Relaxed surfaces of BeCdSn2P4 (I-4)

Miller indices refer to the conventional cell with roughly a = 5.7 Å, c = 11.4 Å. A slab's termination, or an adsorbate's site, needn't be the most stable one. Unless it was free, the lattice is the bulk crystal's, which may come from another functional.

A (121) slab (5 Be, 5 Cd, 20 P and 10 Sn atoms), relaxed in r2SCAN with the first 15 atoms held:
40
Lattice="6.9339 0 0 -0.0589 10.5658 0 0 0 26.5263" pbc="T T F"
P 2.489 8.37 11.139
Sn 3.467 2.256 11.497
P 1.071 1.654 11.953
Sn 2.292 6.028 12.112
P -0.027 5.067 12.524
Cd 1.116 9.801 12.727
P 5.633 9.024 12.834
Be 0 3.008 13.343
P 4.84 2.328 13.6
Sn 5.759 6.78 13.958
P 3.363 6.178 14.414
Sn 4.583 10.553 14.573
P 2.265 9.592 14.985
Cd 3.467 3.76 15.189
P 1.05 2.982 15.295
Sn 4.698 6.645 7.345
P 2.132 6.472 7.536
P 0.837 10.473 7.789
Cd 3.183 0.415 8.339
P 0.058 3.767 8.34
Be 1.835 4.766 8.817
Sn 1.094 8.217 8.989
P 5.604 7.731 9.508
Sn 0.108 1.616 9.559
Cd 5.87 5.209 10.138
P 4.776 0.541 10.158
P 3.359 4.506 10.378
Be 4.572 8.998 10.909
Be 2.33 7.543 15.871
P 0.211 6.912 16.15
Sn 1.168 0.787 16.488
P 5.638 0.135 16.938
Sn 0.207 4.51 17.006
Cd 5.328 8.178 17.389
P 4.85 3.679 17.467
Be 4.349 1.688 17.733
P 2.992 7.623 18.035
Sn 3.202 5.237 18.361
P 2.395 1.548 18.596
P 1.506 3.515 19.085

A (100) slab (4 Be, 4 Cd, 16 P and 8 Sn atoms), relaxed in r2SCAN:
32
Lattice="5.6374 0 0 0 11.347 0 0 0 25.4049" pbc="T T F"
P 3.097 10.431 7.138
Sn 0.149 6.081 8.073
P 1.342 0.037 8.18
Be 4.774 11.234 8.258
Sn 2.363 8.29 8.477
Cd 2.285 2.398 8.829
P 4.351 1.325 9.834
P 1.529 4.57 9.807
P 4.116 7.065 9.837
P 1.378 10.136 10.007
Be 2.877 5.797 11.095
Sn 0.073 3.01 11.212
Cd 5.376 8.628 11.316
Sn 2.858 0.137 11.546
P 4.07 4.5 12.369
P 1.589 7.187 12.454
P 1.23 1.513 12.95
P 4.387 10.174 13.036
Sn 5.598 5.811 13.859
Cd 3.08 2.954 14.089
Sn 2.746 8.683 14.193
Be 5.579 0.124 14.31
P 1.441 4.463 15.398
P 4.34 1.392 15.568
P 4.105 6.998 15.571
P 1.29 10.244 15.598
Cd 0.534 8.071 16.575
Sn 0.456 2.616 16.928
Be 3.682 5.56 17.147
P 1.477 5.711 17.225
Sn 2.67 0.408 17.332
P 5.359 4.758 18.267

A (121) slab (10 Be, 10 Cd, 40 P and 20 Sn atoms), relaxed in r2SCAN with the first 32 atoms held:
80
Lattice="10.566 0 0 0.0773 13.8676 0 0 0 26.6855" pbc="T T F"
Be 9.062 2.3 11.041
Be 9.101 9.234 11.041
P 8.394 4.398 11.298
P 8.433 11.332 11.298
Sn 2.275 3.454 11.656
Sn 2.314 10.388 11.656
P 1.686 5.854 12.112
P 1.725 12.787 12.112
Sn 6.054 4.609 12.271
Sn 6.093 11.542 12.271
P 5.106 6.932 12.683
P 5.145 13.866 12.683
Cd 9.833 5.763 12.887
Cd 9.872 12.697 12.887
P 9.031 1.251 12.993
P 9.069 8.184 12.993
Be 3.046 6.917 13.502
Be 3.085 13.851 13.502
P 2.34 2.081 13.759
P 2.379 9.015 13.759
Sn 6.787 1.137 14.117
Sn 6.826 8.071 14.117
P 6.198 3.537 14.573
P 6.237 10.471 14.573
Sn 10.566 2.292 14.733
Sn 10.605 9.225 14.733
P 9.618 4.615 15.144
P 9.656 11.549 15.144
Cd 3.779 3.446 15.348
Cd 3.818 10.38 15.348
P 3.015 5.867 15.454
P 3.054 12.801 15.454
Sn 6.722 9.187 7.309
Sn 6.642 2.165 7.508
P 6.546 11.782 7.638
P 6.556 4.781 7.656
P 10.547 6.016 7.913
P 10.594 12.976 7.941
P 4.186 9.014 8.382
Cd 0.671 10.69 8.391
P 3.773 0.05 8.482
Cd 0.467 3.721 8.473
P 3.802 6.951 8.754
Be 4.871 12.153 8.878
Be 4.981 5.116 8.987
Sn 8.319 12.691 9.126
Sn 8.283 5.798 9.151
P 7.885 8.254 9.545
P 7.781 1.272 9.634
Sn 1.719 13.754 9.726
Sn 1.492 6.847 9.794
Cd 5.256 1.067 10.316
P 0.576 2.155 10.3
P 0.59 9.154 10.276
P 4.495 10.56 10.376
P 4.524 3.603 10.497
Cd 5.628 8.076 10.549
Be 7.737 11.513 15.986
Be 7.527 4.612 16.052
P 7.062 13.619 16.229
P 6.727 6.736 16.325
Sn 0.823 5.667 16.61
Sn 0.762 12.64 16.69
P 0.151 8.061 17.02
P 0.169 1.287 17.073
Sn 4.282 7.065 17.243
Sn 4.742 13.37 17.276
Cd 8.207 1.583 17.504
Cd 8.223 8.373 17.469
P 3.765 1.888 17.616
Be 1.791 2.511 17.839
P 3.584 9.484 17.799
Be 1.322 9.589 17.94
P 8.194 10.776 18.016
P 7.613 3.91 18.155
Sn 5.214 3.703 18.386
P 10.466 11.167 18.648
P 1.577 4.465 18.705
P 3.542 5.404 19.172
Sn 5.493 11.031 19.183

A (101) slab (3 Be, 3 Cd, 12 P and 6 Sn atoms), relaxed in r2SCAN with the first 10 atoms held:
24
Lattice="5.6374 0 0 -2.8187 6.3351 0 0 0 29.0613" pbc="T T F"
Cd 2.819 2.54 11.774
P 4.379 0.589 12.239
Sn 0 5.081 13.036
P 1.534 3.226 13.857
Sn 0 1.286 14.298
P -1.56 5.559 14.987
Be 2.819 3.827 15.56
P 4.103 2.106 16.111
Cd 2.819 0.032 16.823
P 1.56 4.416 17.287
P 3.378 4.171 7.7
Sn 2.788 1.53 7.851
P 1.921 5.416 8.791
Sn -0.093 3.878 9.249
P 1.175 1.737 9.885
Be -2.75 6.305 10.556
P -1.517 4.646 11.171
Sn 0.02 2.563 18.033
P 1.49 0.673 18.943
Sn 2.719 5.102 19.406
P 4.024 2.967 20.03
Be 3.112 1.033 20.252
Cd -0.011 4.241 21.33
P 1.526 6.08 21.422

A (110) slab (3 Be, 3 Cd, 12 P and 6 Sn atoms), relaxed in r2SCAN with the first 8 atoms held:
24
Lattice="6.9339 0 0 -2.3506 6.5233 0 0 0 24.5592" pbc="T T F"
P 1.221 3.992 11.176
Cd 3.467 0 11.371
Sn -1.175 3.262 11.371
P 5.884 0.76 11.567
P 4.61 4.307 13.346
Be 0 0 13.365
P 2.094 0.726 13.383
Sn 2.292 3.262 13.365
P 5.938 0.649 7.163
P 1.443 3.879 7.357
Cd -0.876 3.102 7.756
Sn 1.403 6.236 7.81
P 2.307 1.069 9.298
Be 2.262 3.305 9.326
P 4.373 3.992 9.387
Sn -2.344 6.519 9.378
P 5.847 0.821 15.115
Sn 3.487 0.007 15.392
Cd 5.664 3.346 15.533
P 1.212 4.013 15.526
Be 2.608 3.135 16.89
Sn -2.112 6.242 16.943
P 2.403 0.978 17.459
P 4.404 3.966 17.739

A (114) slab (5 Be, 5 Cd, 20 P and 10 Sn atoms), relaxed in r2SCAN with the first 13 atoms held:
40
Lattice="7.9725 0 0 3.9862 9.7852 0 0 0 25.8471" pbc="T T F"
P 3.968 4.045 10.87
P 6.175 7.315 11.723
P 9.77 7.345 11.702
Cd 1.993 0.063 11.813
Sn 5.979 0.063 11.813
P 4.005 1.115 12.955
Be 3.986 3.331 12.968
Sn 7.972 3.331 12.968
P 7.954 0.797 13.181
P 2.188 4.068 14.035
P 5.784 4.098 14.013
Sn 5.979 6.6 14.124
Cd 9.966 6.6 14.124
Sn 4.032 0.04 7.845
Sn 6.022 5.808 7.968
Cd 10.003 6.009 8.01
P 4.107 7.483 8.372
P 7.919 7.286 8.547
Be 4.118 9.65 8.901
P 1.962 0.862 9.302
Sn 2.041 3.44 9.27
P 6.166 0.698 9.352
Cd 6.051 3.189 9.696
P 8.075 4.355 10.665
Be 7.966 6.563 10.653
Sn 3.993 6.554 10.761
P 3.992 7.752 15.049
Sn 4.067 0.139 15.303
Be 7.965 0.099 15.27
P 7.987 7.169 15.507
P 1.848 0.532 16.53
P 6.188 0.546 16.571
Sn 1.948 3.95 16.627
Cd 5.783 4.047 16.596
P 7.878 5.652 17.135
Sn 3.961 7.287 17.508
Be 7.961 7.782 17.726
P 3.866 4.766 18.088
P 9.883 8.74 18.059
P 6.039 8.812 18.099

A (103) slab (8 Be, 8 Cd, 32 P and 16 Sn atoms), relaxed in r2SCAN with the first 22 atoms held:
64
Lattice="10.566 0 0 3.0078 10.8662 0 0 0 26.9436" pbc="T T F"
P 7.6 5.051 11.337
P 9.104 10.484 11.337
Cd 8.368 0.608 11.901
Cd 9.872 6.041 11.901
P 11.606 4.229 12.312
P 13.109 9.662 12.312
Be 3.085 4.995 12.687
Be 4.589 10.429 12.687
P 4.473 3.306 13.047
P 5.977 8.739 13.047
Sn 6.864 3.949 13.472
Sn 8.368 9.382 13.472
P 8.289 1.963 14.05
P 9.793 7.396 14.05
Sn 10.643 2.903 14.257
Sn 12.147 8.336 14.257
P 1.585 0.867 14.478
P 3.089 6.3 14.478
Cd 3.856 1.857 15.042
Cd 5.36 7.29 15.042
P 5.59 0.045 15.452
P 7.094 5.478 15.452
P 9.813 10.063 7.602
Sn 4.871 0.746 7.814
P 1.236 3.915 8.049
P 7.737 5.905 8.031
P 3.076 9.316 8.088
Sn 8.883 0.212 8.443
Sn 10.174 5.773 8.514
Cd 5.481 9.961 8.71
P 5.474 2.91 9.042
Cd 3.509 4.534 8.955
P 7.3 7.902 9.032
Be 7.402 3.987 9.501
Be 9.126 9.12 9.569
P 8.89 2.258 9.849
P 10.617 7.648 10.04
Sn 0.799 2.718 10.289
Sn 2.486 8.185 10.297
P 2.262 0.66 10.804
P 3.814 6.144 10.866
Sn 4.59 1.67 11.157
Sn 6.163 7.089 11.156
Be 7.63 0.807 15.833
Be 9.061 6.236 15.874
P 10.561 4.613 16.195
P 11.979 9.958 16.222
Sn 3.804 10.758 16.716
Sn 2.398 5.307 16.752
P 5.229 8.763 17.051
P 3.904 3.306 17.177
Sn 7.601 9.462 17.365
Sn 6.269 4.217 17.478
P 7.708 2.105 17.653
P 8.614 7.186 17.85
Cd 10.132 2.823 17.937
Cd 11.647 8.422 18.338
Be 3.267 1.69 18.414
Be 4.866 7.195 18.371
P 1.215 1.193 18.771
P 2.8 6.624 18.818
P 6.806 6.254 18.931
Sn 7.018 0.129 19.085
P 4.529 0.183 19.317

A (123) slab (10 Be, 10 Cd, 40 P and 20 Sn atoms), relaxed in r2SCAN with the first 30 atoms held:
80
Lattice="12.6056 0 0 2.5211 13.6367 0 0 0 24.8691" pbc="T T F"
P 0.451 0.946 10.733
P 1.712 7.764 10.733
Sn 3.782 6.292 10.861
Sn 5.042 13.111 10.861
P 12.055 4.964 11.205
P 13.315 11.782 11.205
Sn 1.261 3.233 11.386
Sn 2.521 10.051 11.386
P 9.634 1.557 11.65
P 10.894 8.375 11.65
Be 11.345 0.173 11.91
Be 12.606 6.992 11.91
P 8.114 5.464 11.955
P 9.375 12.283 11.955
Cd 10.084 3.932 12.435
Cd 11.345 10.75 12.435
P 5.493 2.344 12.831
P 6.754 9.162 12.831
Sn 7.563 0.872 12.959
Sn 8.824 7.691 12.959
P 4.491 6.362 13.302
P 5.752 13.181 13.302
Sn 6.303 4.631 13.483
Sn 7.563 11.449 13.483
P 2.07 2.955 13.748
P 3.331 9.774 13.748
Be 3.782 1.571 14.008
Be 5.042 8.39 14.008
P 11.896 0.044 14.053
P 13.157 6.863 14.053
P 14.343 12.319 7.144
P 13.078 5.553 7.152
Sn 6.936 5.505 7.331
P 10.565 2.716 7.656
P 11.764 9.581 7.671
Cd 12.151 0.888 8.344
Cd 13.353 7.76 8.362
Be 1.771 4.854 8.483
Be 3.048 11.627 8.465
P 10.427 13.297 8.607
Sn 11.235 4.869 8.738
P 9.13 6.399 8.733
Sn 12.459 11.764 8.744
Sn 8.796 1.924 9.231
P 6.992 3.679 9.235
P 4.34 0.069 9.268
Sn 10.035 8.759 9.267
P 5.761 6.9 9.388
P 8.361 10.565 9.706
Be 8.699 12.667 9.777
P 3.082 4.07 9.866
P 4.339 10.871 9.882
Be 7.461 5.682 10.004
Cd 5.047 2.304 10.139
Cd 6.333 9.209 10.195
Cd 3.772 12.163 14.521
Cd 2.512 5.326 14.569
P 11.904 10.653 14.999
Sn 12.726 2.203 15.107
P 10.696 3.81 15.066
Sn 13.881 9.04 15.057
P 8.27 0.909 15.444
P 9.586 7.715 15.397
Be 8.812 2.971 15.613
Be 10.063 9.774 15.554
P 7.162 4.451 15.942
P 8.404 11.167 15.914
Sn 11.61 6.114 16.047
Sn 12.846 12.889 15.989
P 3.928 1.489 16.199
Cd 7.35 6.994 16.238
Cd 6.056 0.034 16.271
P 5.155 8.246 16.261
Sn 6 10.547 16.455
Sn 4.848 3.73 16.632
P 2.036 2.276 17.21
P 2.576 4.451 17.204
P 4.332 12.211 17.271
Sn 2.847 8.498 17.517
P 2.658 11.057 17.736

A (123) slab (10 Be, 10 Cd, 40 P and 20 Sn atoms), relaxed in r2SCAN with the first 30 atoms held:
80
Lattice="12.6056 0 0 2.5211 13.6367 0 0 0 24.8691" pbc="T T F"
P 0.451 0.946 10.733
P 1.712 7.764 10.733
Sn 3.782 6.292 10.861
Sn 5.042 13.111 10.861
P 12.055 4.964 11.205
P 13.315 11.782 11.205
Sn 1.261 3.233 11.386
Sn 2.521 10.051 11.386
P 9.634 1.557 11.65
P 10.894 8.375 11.65
Be 11.345 0.173 11.91
Be 12.606 6.992 11.91
P 8.114 5.464 11.955
P 9.375 12.283 11.955
Cd 10.084 3.932 12.435
Cd 11.345 10.75 12.435
P 5.493 2.344 12.831
P 6.754 9.162 12.831
Sn 7.563 0.872 12.959
Sn 8.824 7.691 12.959
P 4.491 6.362 13.302
P 5.752 13.181 13.302
Sn 6.303 4.631 13.483
Sn 7.563 11.449 13.483
P 2.07 2.955 13.748
P 3.331 9.774 13.748
Be 3.782 1.571 14.008
Be 5.042 8.39 14.008
P 11.896 0.044 14.053
P 13.157 6.863 14.053
P 13.076 5.533 7.148
P 14.346 12.302 7.144
Sn 6.942 5.487 7.345
P 10.563 2.695 7.661
P 11.785 9.561 7.67
Cd 12.152 0.869 8.341
Cd 13.365 7.738 8.358
Be 1.772 4.841 8.479
Be 3.048 11.614 8.466
P 10.413 13.267 8.576
Sn 11.236 4.849 8.738
P 9.14 6.382 8.733
Sn 12.453 11.754 8.74
Sn 8.791 1.886 9.226
P 7.004 3.662 9.248
P 4.382 0.059 9.318
Sn 10.038 8.744 9.251
P 5.762 6.883 9.392
P 8.328 10.514 9.552
Be 8.723 12.6 9.812
P 3.08 4.069 9.869
P 4.342 10.867 9.885
Be 7.468 5.673 10.001
Cd 5.043 2.319 10.143
Cd 6.331 9.198 10.176
Cd 3.774 12.163 14.524
Cd 2.512 5.326 14.569
P 11.902 10.646 15.001
Sn 12.727 2.202 15.109
P 10.695 3.81 15.065
Sn 13.885 9.037 15.063
P 9.58 7.714 15.401
P 8.269 0.919 15.452
Be 8.811 2.976 15.62
Be 10.06 9.773 15.561
P 7.16 4.455 15.941
P 8.404 11.167 15.918
Sn 11.604 6.113 16.035
Sn 12.839 12.884 15.975
P 3.927 1.486 16.199
Cd 7.341 6.999 16.242
Cd 6.06 0.032 16.273
P 5.151 8.258 16.262
Sn 5.999 10.559 16.466
Sn 4.844 3.731 16.624
P 2.037 2.276 17.209
P 2.578 4.453 17.204
P 4.331 12.224 17.275
Sn 2.844 8.517 17.527
P 2.65 11.08 17.739
